Relaxed surfaces of V5Ge3 (I4/mcm)

Miller indices refer to the conventional cell with roughly a = 9.5 Å, c = 4.8 Å. A slab's termination, or an adsorbate's site, needn't be the most stable one. Unless it was free, the lattice is the bulk crystal's, which may come from another functional.

A (111) slab (36 Ge and 60 V atoms, net moment 0.8 μB), relaxed in r2SCAN:
96
Lattice="10.7295 0 0 -2.1685 10.5081 0 0 0 26.3494" pbc="T T F"
Ge 4.942 6.308 7.442
Ge 6.942 3.036 7.882
Ge 0.565 8.351 7.891
Ge 3.978 9.923 7.953
V 0.249 5.833 8.131
V 1.599 3.076 8.246
V 9.343 3.782 8.211
V 4.429 3.915 8.223
V 1.358 0.09 8.286
V 6.118 8.369 8.251
Ge 3.503 1.498 8.522
V 3.018 7.679 8.494
V 8.056 0.839 8.61
V 7.017 5.606 8.699
V 8.743 7.772 8.719
Ge 10.357 1.739 9.212
Ge 2.446 5.303 9.235
V 1.968 9.813 9.726
V 5.794 1.38 9.755
Ge 9.228 5.599 10.027
V 7.768 9.872 10.008
V 4.71 6.233 10.079
V 0.484 3.932 10.177
Ge 5.968 3.881 10.182
Ge -0.438 9.122 10.204
V 4.863 9.151 10.208
V 8.381 3.201 10.37
V 0.653 6.892 10.418
V 1.708 1.22 10.625
V 3.426 3.331 10.575
Ge 6.784 7.59 10.592
Ge 7.835 0.851 11.218
Ge 2.858 7.922 11.19
Ge 3.971 1.144 11.822
V 8.991 7.528 11.844
V 7.296 5.45 11.851
V 10.075 1.858 11.993
V 2.349 5.527 11.974
V -0.519 4.807 12.219
Ge 4.831 4.8 12.186
Ge -1.62 10.061 12.182
V 3.747 10.063 12.207
V 6.007 2.516 12.425
V 0.873 9.374 12.442
Ge 1.429 3.218 12.465
V 4.923 7.392 12.596
V 6.597 9.439 12.603
Ge 8.23 3.515 13.169
Ge 0.331 6.993 13.18
V 1.964 1.069 13.747
V 3.638 3.116 13.753
V 7.688 1.134 13.907
Ge 7.132 7.29 13.884
V 2.554 7.992 13.924
V 4.814 0.445 14.143
V 9.08 5.701 14.13
Ge 10.181 0.447 14.167
Ge 3.73 5.708 14.164
V 6.212 4.981 14.375
V -1.514 8.65 14.356
V -0.43 2.98 14.506
V 1.265 5.058 14.498
Ge 4.59 9.364 14.528
Ge 0.726 9.657 15.132
Ge 5.703 2.587 15.159
V 6.853 9.288 15.725
Ge 1.777 2.918 15.757
V 5.135 7.177 15.774
V 7.908 3.616 15.931
V 0.18 7.307 15.979
V 3.698 1.357 16.142
Ge 8.999 1.386 16.145
Ge 2.593 6.627 16.167
V 8.077 6.576 16.173
V 0.793 0.636 16.341
V 3.851 4.275 16.27
Ge -0.667 4.909 16.323
V 6.593 0.695 16.623
V 2.767 9.128 16.595
Ge 6.115 5.205 17.114
Ge -1.796 8.769 17.138
V -0.182 2.736 17.63
V 1.544 4.902 17.65
V 0.505 9.669 17.74
Ge 5.058 9.011 17.828
V 5.543 2.829 17.856
V 2.443 2.139 18.098
V 4.132 6.593 18.126
V -0.782 6.726 18.138
V 6.962 7.432 18.104
V 7.203 10.419 18.064
V 8.312 4.675 18.219
Ge 4.583 0.585 18.397
Ge 7.996 2.157 18.458
Ge 1.619 7.472 18.467
Ge 3.619 4.2 18.907
